Relaxed structures from a DFT study of the etch step Cl2(g) → Cl (on 1 O) + Cl (on 1 Zn) (Cl2 breaking its Cl-Cl bond) on bare amorphous InGaZnO4

They can include metastable forms, forms that only their symmetry keeps from distorting, and reference structures, such as a clean host or a free molecule. Many lattices were held, and may come from another functional. Learned potentials proposed many of the starting structures, and made any amorphous part.

A slab (2 Cl, 12 Ga, 6 H, 12 In, 51 O and 12 Zn atoms), relaxed in r2SCAN+rVV10 with the first 49 atoms held:
95
Lattice="10.829 0 0 0.3179 10.7511 0 0 0 27.5" pbc="T T F"
H 6.159 1.301 6.038
H 9.985 6.903 6
O 6.706 1.677 6.732
H 1.831 8.44 6.737
O 10.09 6.826 6.95
O 8.868 9.608 7.05
H 6.772 5.285 7.134
O 2.513 8.651 7.381
H 3.297 10.146 7.561
Zn 3.717 7.121 7.902
Zn 6.086 3.032 8.03
O 6.423 4.947 7.963
O 2.601 5.678 8.016
In 7.698 0.346 8.124
Zn 0.766 6.134 8.088
Ga 9.493 8.29 8.071
O 3.888 10.652 8.162
O 5.386 7.717 8.442
O 4.489 2.702 9.114
O 0.259 7.92 9.051
O 1.716 3.176 9.243
Zn 1.709 9.127 9.236
Ga 4.83 9.322 9.173
O 7.258 2.042 9.269
In 2.622 1.39 9.402
H 9.552 5.044 9.396
O 10.501 5.272 9.447
O 6.345 10.305 9.376
O 8.415 7.617 9.45
In 3.377 4.463 9.578
In 6.727 6.307 9.645
O 9.246 10.389 9.787
O 0.994 0.127 9.881
O 3.435 8.629 10.243
In 5.629 1.426 10.6
O 8.09 4.944 10.619
O 4.987 5.459 10.582
Ga 10.218 0.599 10.681
O 9.913 2.411 10.734
Zn 8.079 2.971 10.749
In 10.23 7.105 10.838
In 7.68 9.351 10.783
In 0.573 3.853 10.89
O 3.678 0.929 11.12
O 2.184 5.177 11.183
Zn 4.381 7.154 11.381
O 6.287 7.765 11.385
O 6.467 2.804 11.964
Zn 2.419 8.977 11.968
O 6.55 0.059 12.018
O 0.608 8.409 11.989
O 10.455 5.54 12.209
O 8.815 8.28 12.201
Zn 5.704 4.552 12.277
O 1.505 2.469 12.425
Ga 8.697 5.038 12.414
O 9.975 0.253 12.506
Ga 2.931 1.256 12.81
O 3.239 7.315 12.93
Ga 7.119 7.529 13.14
Ga 10.203 9.227 13.115
In 2.364 5.406 13.222
O 7.141 5.666 13.175
O 9.038 3.449 13.262
O 2.876 10.246 13.305
In 10.62 1.978 13.575
O 4.25 4.57 13.584
In 6.417 1.102 13.737
O 4.353 1.675 13.939
O 5.798 8.412 14.259
Zn 3.896 8.483 14.387
O 8.373 7.784 14.591
Ga 4.736 3.309 14.836
O 6.544 2.878 14.935
O 1.231 4.666 14.858
O 10.69 9.578 14.872
O 1.364 1.478 14.981
Ga 8.28 3.369 14.975
Zn 1.844 10.369 15.013
O 9.334 1.892 15.245
O 7.527 10.605 15.284
Ga 7.056 8.865 15.574
O 2.517 8.716 15.705
Zn 9.07 0.101 15.863
O 8.88 4.891 15.876
Zn 0.778 8.122 15.939
In 2.052 3.006 16.107
Ga 10.74 5.041 16.108
Ga 8.584 6.781 16.148
O 3.941 3.436 16.442
O 10.456 6.807 16.548
O 7.362 7.79 17.026
O 0.631 3.907 17.434
Cl 10.713 2.255 17.861
Cl 10.213 10.599 17.952

A slab (2 Cl, 12 Ga, 6 H, 12 In, 51 O and 12 Zn atoms), relaxed in r2SCAN+rVV10 with the first 49 atoms held:
95
Lattice="10.829 0 0 0.3179 10.7511 0 0 0 27.5" pbc="T T F"
H 6.159 1.301 6.038
H 9.985 6.903 6
O 6.706 1.677 6.732
H 1.831 8.44 6.737
O 10.09 6.826 6.95
O 8.868 9.608 7.05
H 6.772 5.285 7.134
O 2.513 8.651 7.381
H 3.297 10.146 7.561
Zn 3.717 7.121 7.902
Zn 6.086 3.032 8.03
O 6.423 4.947 7.963
O 2.601 5.678 8.016
In 7.698 0.346 8.124
Zn 0.766 6.134 8.088
Ga 9.493 8.29 8.071
O 3.888 10.652 8.162
O 5.386 7.717 8.442
O 4.489 2.702 9.114
O 0.259 7.92 9.051
O 1.716 3.176 9.243
Zn 1.709 9.127 9.236
Ga 4.83 9.322 9.173
O 7.258 2.042 9.269
In 2.622 1.39 9.402
H 9.552 5.044 9.396
O 10.501 5.272 9.447
O 6.345 10.305 9.376
O 8.415 7.617 9.45
In 3.377 4.463 9.578
In 6.727 6.307 9.645
O 9.246 10.389 9.787
O 0.994 0.127 9.881
O 3.435 8.629 10.243
In 5.629 1.426 10.6
O 8.09 4.944 10.619
O 4.987 5.459 10.582
Ga 10.218 0.599 10.681
O 9.913 2.411 10.734
Zn 8.079 2.971 10.749
In 10.23 7.105 10.838
In 7.68 9.351 10.783
In 0.573 3.853 10.89
O 3.678 0.929 11.12
O 2.184 5.177 11.183
Zn 4.381 7.154 11.381
O 6.287 7.765 11.385
O 6.467 2.804 11.964
Zn 2.419 8.977 11.968
O 6.549 0.058 12.015
O 0.609 8.404 11.987
O 10.438 5.523 12.202
O 8.823 8.288 12.194
Zn 5.692 4.559 12.279
Ga 8.696 4.998 12.43
O 9.975 0.296 12.54
O 1.496 2.538 12.452
Ga 2.894 1.297 12.78
O 3.219 7.298 12.922
Ga 7.115 7.51 13.134
Ga 10.216 9.248 13.08
In 2.317 5.377 13.232
O 7.141 5.65 13.169
O 2.736 10.332 13.228
O 9.013 3.411 13.316
O 4.24 4.584 13.58
In 6.356 1.155 13.69
In 10.654 2.046 13.653
O 4.312 1.692 13.919
O 5.765 8.337 14.275
Zn 3.899 8.254 14.491
O 8.332 7.814 14.582
Ga 4.691 3.313 14.819
O 1.173 4.688 14.831
O 6.516 2.884 14.944
O 10.646 9.587 14.884
Ga 8.259 3.386 15.047
Zn 1.871 10.397 14.97
O 1.358 1.495 15.055
O 7.413 10.611 15.246
Zn 8.969 0.102 15.439
O 9.364 1.932 15.399
O 2.455 8.714 15.614
Ga 6.997 8.849 15.582
Zn 0.785 8.028 15.838
O 8.838 4.939 15.869
Ga 8.584 6.803 16.135
Ga 10.732 5.028 16.219
In 1.913 3.069 16.252
O 3.888 3.378 16.429
O 10.435 6.835 16.533
Cl 4.15 5.632 17.036
O 7.472 7.896 17.063
O 0.489 3.849 17.421
Cl 4.404 7.585 17.692

A slab (2 Cl, 12 Ga, 6 H, 12 In, 51 O and 12 Zn atoms), relaxed in r2SCAN+rVV10 with the first 49 atoms held:
95
Lattice="10.829 0 0 0.3179 10.7511 0 0 0 27.5" pbc="T T F"
H 6.159 1.301 6.038
H 9.985 6.903 6
O 6.706 1.677 6.732
H 1.831 8.44 6.737
O 10.09 6.826 6.95
O 8.868 9.608 7.05
H 6.772 5.285 7.134
O 2.513 8.651 7.381
H 3.297 10.146 7.561
Zn 3.717 7.121 7.902
Zn 6.086 3.032 8.03
O 6.423 4.947 7.963
O 2.601 5.678 8.016
In 7.698 0.346 8.124
Zn 0.766 6.134 8.088
Ga 9.493 8.29 8.071
O 3.888 10.652 8.162
O 5.386 7.717 8.442
O 4.489 2.702 9.114
O 0.259 7.92 9.051
O 1.716 3.176 9.243
Zn 1.709 9.127 9.236
Ga 4.83 9.322 9.173
O 7.258 2.042 9.269
In 2.622 1.39 9.402
H 9.552 5.044 9.396
O 10.501 5.272 9.447
O 6.345 10.305 9.376
O 8.415 7.617 9.45
In 3.377 4.463 9.578
In 6.727 6.307 9.645
O 9.246 10.389 9.787
O 0.994 0.127 9.881
O 3.435 8.629 10.243
In 5.629 1.426 10.6
O 8.09 4.944 10.619
O 4.987 5.459 10.582
Ga 10.218 0.599 10.681
O 9.913 2.411 10.734
Zn 8.079 2.971 10.749
In 10.23 7.105 10.838
In 7.68 9.351 10.783
In 0.573 3.853 10.89
O 3.678 0.929 11.12
O 2.184 5.177 11.183
Zn 4.381 7.154 11.381
O 6.287 7.765 11.385
O 6.467 2.804 11.964
Zn 2.419 8.977 11.968
O 6.561 0.062 12.013
O 0.614 8.413 11.984
O 10.438 5.525 12.202
O 8.83 8.287 12.187
Zn 5.688 4.555 12.293
O 1.509 2.47 12.407
Ga 8.694 5.007 12.425
O 9.987 0.287 12.541
Ga 2.924 1.264 12.81
O 3.238 7.317 12.924
Ga 7.124 7.523 13.129
Ga 10.218 9.238 13.094
In 2.359 5.4 13.232
O 7.146 5.663 13.175
O 9.013 3.41 13.296
O 2.885 10.246 13.299
In 10.665 2.048 13.624
O 4.257 4.576 13.61
In 6.4 1.177 13.682
O 4.353 1.686 13.915
O 5.798 8.405 14.254
Zn 3.899 8.498 14.357
O 8.373 7.832 14.568
O 1.213 4.698 14.823
O 6.539 2.895 14.947
Ga 4.697 3.298 14.866
O 10.698 9.576 14.879
O 1.404 1.5 14.986
Ga 8.273 3.409 15.033
Zn 1.887 10.402 15.019
O 7.494 10.648 15.241
O 9.408 1.981 15.396
Zn 9.047 0.115 15.519
Ga 7.053 8.891 15.544
O 2.541 8.745 15.703
O 8.853 4.964 15.848
Zn 0.843 8.075 15.929
Ga 8.617 6.829 16.125
In 1.966 3.063 16.231
Ga 10.746 5.015 16.178
O 3.911 3.343 16.465
O 10.472 6.826 16.533
O 7.439 7.889 17.026
O 0.453 3.774 17.352
Cl 10.291 0.603 17.7
Cl 11.028 9.544 18.495

A slab (2 Cl, 12 Ga, 6 H, 12 In, 51 O and 12 Zn atoms), relaxed in r2SCAN+rVV10 with the first 49 atoms held:
95
Lattice="10.829 0 0 0.3179 10.7511 0 0 0 27.5" pbc="T T F"
H 6.159 1.301 6.038
H 9.985 6.903 6
O 6.706 1.677 6.732
H 1.831 8.44 6.737
O 10.09 6.826 6.95
O 8.868 9.608 7.05
H 6.772 5.285 7.134
O 2.513 8.651 7.381
H 3.297 10.146 7.561
Zn 3.717 7.121 7.902
Zn 6.086 3.032 8.03
O 6.423 4.947 7.963
O 2.601 5.678 8.016
In 7.698 0.346 8.124
Zn 0.766 6.134 8.088
Ga 9.493 8.29 8.071
O 3.888 10.652 8.162
O 5.386 7.717 8.442
O 4.489 2.702 9.114
O 0.259 7.92 9.051
O 1.716 3.176 9.243
Zn 1.709 9.127 9.236
Ga 4.83 9.322 9.173
O 7.258 2.042 9.269
In 2.622 1.39 9.402
H 9.552 5.044 9.396
O 10.501 5.272 9.447
O 6.345 10.305 9.376
O 8.415 7.617 9.45
In 3.377 4.463 9.578
In 6.727 6.307 9.645
O 9.246 10.389 9.787
O 0.994 0.127 9.881
O 3.435 8.629 10.243
In 5.629 1.426 10.6
O 8.09 4.944 10.619
O 4.987 5.459 10.582
Ga 10.218 0.599 10.681
O 9.913 2.411 10.734
Zn 8.079 2.971 10.749
In 10.23 7.105 10.838
In 7.68 9.351 10.783
In 0.573 3.853 10.89
O 3.678 0.929 11.12
O 2.184 5.177 11.183
Zn 4.381 7.154 11.381
O 6.287 7.765 11.385
O 6.467 2.804 11.964
Zn 2.419 8.977 11.968
O 6.556 0.062 12.016
O 0.618 8.396 12.003
O 10.439 5.522 12.199
O 8.836 8.285 12.179
Zn 5.702 4.567 12.282
O 1.506 2.467 12.399
Ga 8.697 5.003 12.429
O 9.995 0.271 12.546
Ga 2.921 1.268 12.808
O 3.236 7.315 12.92
Ga 7.133 7.529 13.123
Ga 10.223 9.218 13.116
In 2.346 5.406 13.233
O 7.152 5.67 13.175
O 9.006 3.404 13.298
O 2.893 10.251 13.286
In 10.664 2.053 13.617
O 4.261 4.601 13.593
In 6.393 1.18 13.684
O 4.344 1.704 13.926
O 5.807 8.409 14.238
Zn 3.918 8.491 14.343
O 8.384 7.861 14.556
Ga 4.71 3.327 14.833
O 1.177 4.661 14.789
O 10.709 9.568 14.91
O 1.413 1.488 14.973
O 6.537 2.9 14.954
Ga 8.286 3.39 15.046
Zn 1.858 10.385 14.984
O 7.476 10.652 15.245
Zn 9.041 0.106 15.429
O 9.407 1.943 15.383
Ga 7.043 8.892 15.545
O 2.571 8.765 15.672
O 8.854 4.966 15.83
Zn 0.958 7.993 15.994
Ga 8.618 6.831 16.1
In 1.916 3.048 16.22
Ga 10.745 5.023 16.182
O 3.883 3.406 16.43
O 10.471 6.837 16.499
O 7.423 7.865 17.006
O 0.423 3.768 17.344
Cl 3.351 5.532 17.4
Cl 2.567 7.156 18.414
